Relaxed structures: Cmcm YSi(001) on Fm-3m TiN(100)

4 cells of YSi(001) on 10 of TiN(100), with [100] along [001]; the film is strained by +0.5% and −1.0% in the plane and +0.5% along its normal. The learned potential PET-MAD placed the film on the substrate, for up to three pairs of terminations. DFT then relaxed up to 6 Å on each side of the interface, with the rest of the substrate held and the rest of the film rigid, and the same atoms of each slab alone.

The interface (60 N, 24 Si, 60 Ti and 24 Y atoms), relaxed in r2SCAN+rVV10:
168
Lattice="2.9929 2.9929 0 -14.9645 14.9645 0 0 0 35.84" pbc="T T F"
N 0.001 0 6.521
N -2.991 2.993 6.521
N 0.001 2.993 6.521
N -5.984 5.985 6.521
N -2.991 5.985 6.521
N -8.977 8.978 6.521
N -5.984 8.978 6.521
N -11.97 11.971 6.521
N -8.977 11.971 6.521
N -11.97 14.964 6.521
Ti 1.497 1.494 6.703
Ti -1.496 4.487 6.703
Ti 1.497 4.487 6.703
Ti -4.489 7.48 6.703
Ti -1.496 7.48 6.703
Ti -7.482 10.473 6.703
Ti -4.489 10.473 6.703
Ti -10.475 13.466 6.703
Ti -7.482 13.466 6.703
Ti -10.475 16.459 6.703
N 1.496 1.495 8.684
Ti -0.002 2.991 8.704
Ti 2.991 2.991 8.704
N -1.497 4.488 8.684
N 1.496 4.488 8.684
Ti -2.995 5.984 8.704
Ti -0.002 5.984 8.704
N -4.49 7.48 8.684
N -1.497 7.48 8.684
Ti -5.988 8.977 8.704
Ti -2.995 8.977 8.704
N -7.482 10.473 8.684
N -4.49 10.473 8.684
Ti -8.981 11.97 8.704
Ti -5.988 11.97 8.704
N -10.475 13.466 8.684
N -7.482 13.466 8.684
Ti -11.974 14.962 8.704
Ti -8.981 14.962 8.704
N -10.475 16.459 8.684
Ti 1.494 1.496 10.784
N 0 2.992 10.814
N 2.992 2.992 10.814
Ti -1.499 4.489 10.784
Ti 1.494 4.489 10.784
N -2.993 5.984 10.814
N 0 5.984 10.814
Ti -4.492 7.482 10.784
Ti -1.499 7.482 10.784
N -5.986 8.977 10.814
N -2.993 8.977 10.814
Ti -7.485 10.475 10.784
Ti -4.492 10.475 10.784
N -8.979 11.97 10.814
N -5.986 11.97 10.814
Ti -10.478 13.468 10.784
Ti -7.485 13.468 10.784
N -11.972 14.963 10.814
N -8.979 14.963 10.814
Ti -10.478 16.461 10.784
N 1.493 1.497 12.884
Ti -0.003 2.993 12.943
N -1.496 4.486 12.899
N 1.493 4.49 12.903
Ti -2.997 5.988 12.916
Ti 0 5.984 12.946
N -4.497 7.488 12.889
N -1.498 7.482 12.875
Ti -5.997 8.988 12.948
Ti -2.995 8.978 12.927
N -7.483 10.473 12.906
N -4.493 10.476 12.921
Ti -8.973 11.963 12.938
Ti -5.988 11.971 12.935
N -10.477 13.466 12.9
N -7.485 13.467 12.894
Ti -11.974 14.964 12.927
Ti -8.983 14.966 12.93
N -10.472 16.455 12.874
Ti -11.971 17.954 12.923
Ti 1.477 1.514 14.989
Ti -4.5 4.501 14.975
Ti -1.471 4.462 15.022
Ti 1.503 4.479 15.033
N -2.994 5.987 14.987
Ti -4.526 7.518 14.994
N -3.001 8.986 15.046
Ti -7.482 10.472 15.015
N -8.983 11.972 15.025
Ti -10.473 13.462 15.033
Ti -7.5 13.482 15.014
N -8.979 14.961 15.037
Ti -10.454 16.436 14.961
N -11.966 17.949 14.987
N 0.003 2.987 15.059
N 0 5.985 15.059
N -5.996 8.986 15.076
Ti -4.485 10.467 15.084
N -5.99 11.972 15.079
N -11.975 14.965 15.05
Ti -3.02 6.017 16.919
Ti -11.905 17.89 16.92
Ti -8.962 11.951 17.026
N -10.487 16.47 17.041
N -4.461 4.466 17.095
Ti -0.016 5.999 17.066
N -4.481 7.472 17.092
Ti -5.988 8.976 17.125
N -7.518 10.507 17.095
Ti -11.996 14.986 17.105
Ti -9.029 15.009 17.107
Ti -0.004 2.99 17.165
N 1.534 4.446 17.218
N -1.532 4.523 17.222
Ti -5.916 5.916 17.176
Ti -6.049 12.03 17.194
N -10.467 13.455 17.216
N -7.506 13.488 17.151
N -13.458 16.45 17.21
N -4.481 10.463 17.267
Si -7.536 10.517 19.156
Y 2.314 3.643 19.581
Y -10.237 13.211 19.603
Si -10.143 16.109 19.598
Y -4.628 10.599 19.692
Y -2.541 5.492 19.805
Si -0.488 3.454 19.871
Si -2.616 8.56 19.869
Y -6.857 12.82 21.302
Y -12.203 15.172 21.541
Si -6.792 9.763 21.596
Si -9.073 15.035 21.588
Si 0.642 2.322 21.652
Y 0.517 5.44 21.738
Si -1.568 7.519 21.685
Y -4.664 7.625 21.736
Si -7.934 10.901 23.457
Y -10.03 12.997 23.504
Si -10.165 16.125 23.548
Y 2.689 3.269 23.568
Si -0.432 3.396 23.625
Y -2.551 5.515 23.606
Si -2.696 8.652 23.646
Y -4.82 10.78 23.559
Si 0.697 2.269 25.496
Y 0.587 5.371 25.516
Si -1.547 7.507 25.496
Y -4.651 7.616 25.516
Si -6.785 9.752 25.496
Y -6.896 12.853 25.516
Si -9.03 14.989 25.496
Y -12.133 15.098 25.516
Si -0.406 3.371 27.444
Si -2.651 8.609 27.444
Si -7.889 10.854 27.444
Si -10.133 16.091 27.444
Y 2.708 3.248 27.453
Y -2.529 5.493 27.453
Y -4.774 10.73 27.453
Y -10.012 12.975 27.453
Si 0.598 2.366 29.374
Y 0.649 5.31 29.359
Y -4.589 7.555 29.359
Si -1.647 7.603 29.374
Si -6.884 9.848 29.374
Y -6.833 12.792 29.359
Y -12.071 15.037 29.359
Si -9.129 15.085 29.374

The strained slab of Cmcm YSi(001) alone (24 Si and 24 Y atoms), relaxed in r2SCAN+rVV10:
48
Lattice="2.9929 2.9929 0 -14.9645 14.9645 0 0 0 23.04" pbc="T T F"
Si -0.354 3.316 6.633
Si -2.599 8.554 6.633
Si -7.836 10.799 6.633
Si -10.081 16.036 6.633
Y 2.595 3.36 6.661
Y -2.643 5.605 6.661
Y -4.887 10.843 6.661
Y -10.125 13.088 6.661
Si 0.633 2.33 8.585
Y 0.532 5.424 8.572
Si -1.612 7.568 8.585
Y -4.706 7.669 8.572
Si -6.849 9.812 8.585
Y -6.951 12.906 8.572
Si -9.094 15.05 8.585
Y -12.188 15.151 8.572
Y 2.655 3.3 10.527
Y -2.582 5.545 10.527
Y -4.827 10.783 10.527
Y -10.064 13.027 10.527
Si -0.471 3.433 10.554
Si -2.715 8.671 10.554
Si -7.953 10.915 10.554
Si -10.197 16.153 10.554
Si 0.669 2.295 12.467
Y 0.558 5.397 12.486
Si -1.576 7.533 12.467
Y -4.68 7.641 12.486
Si -6.814 9.777 12.467
Y -6.924 12.879 12.486
Si -9.058 15.015 12.467
Y -12.162 15.124 12.486
Y 2.679 3.274 14.424
Si -0.435 3.397 14.415
Y -2.558 5.519 14.424
Si -2.68 8.635 14.415
Y -4.803 10.756 14.424
Si -7.917 10.88 14.415
Y -10.04 13.001 14.424
Si -10.162 16.117 14.415
Si 0.569 2.392 16.345
Y 0.62 5.336 16.33
Y -4.617 7.58 16.33
Si -1.675 7.629 16.345
Si -6.913 9.874 16.345
Y -6.862 12.818 16.33
Y -12.1 15.063 16.33
Si -9.157 15.111 16.345
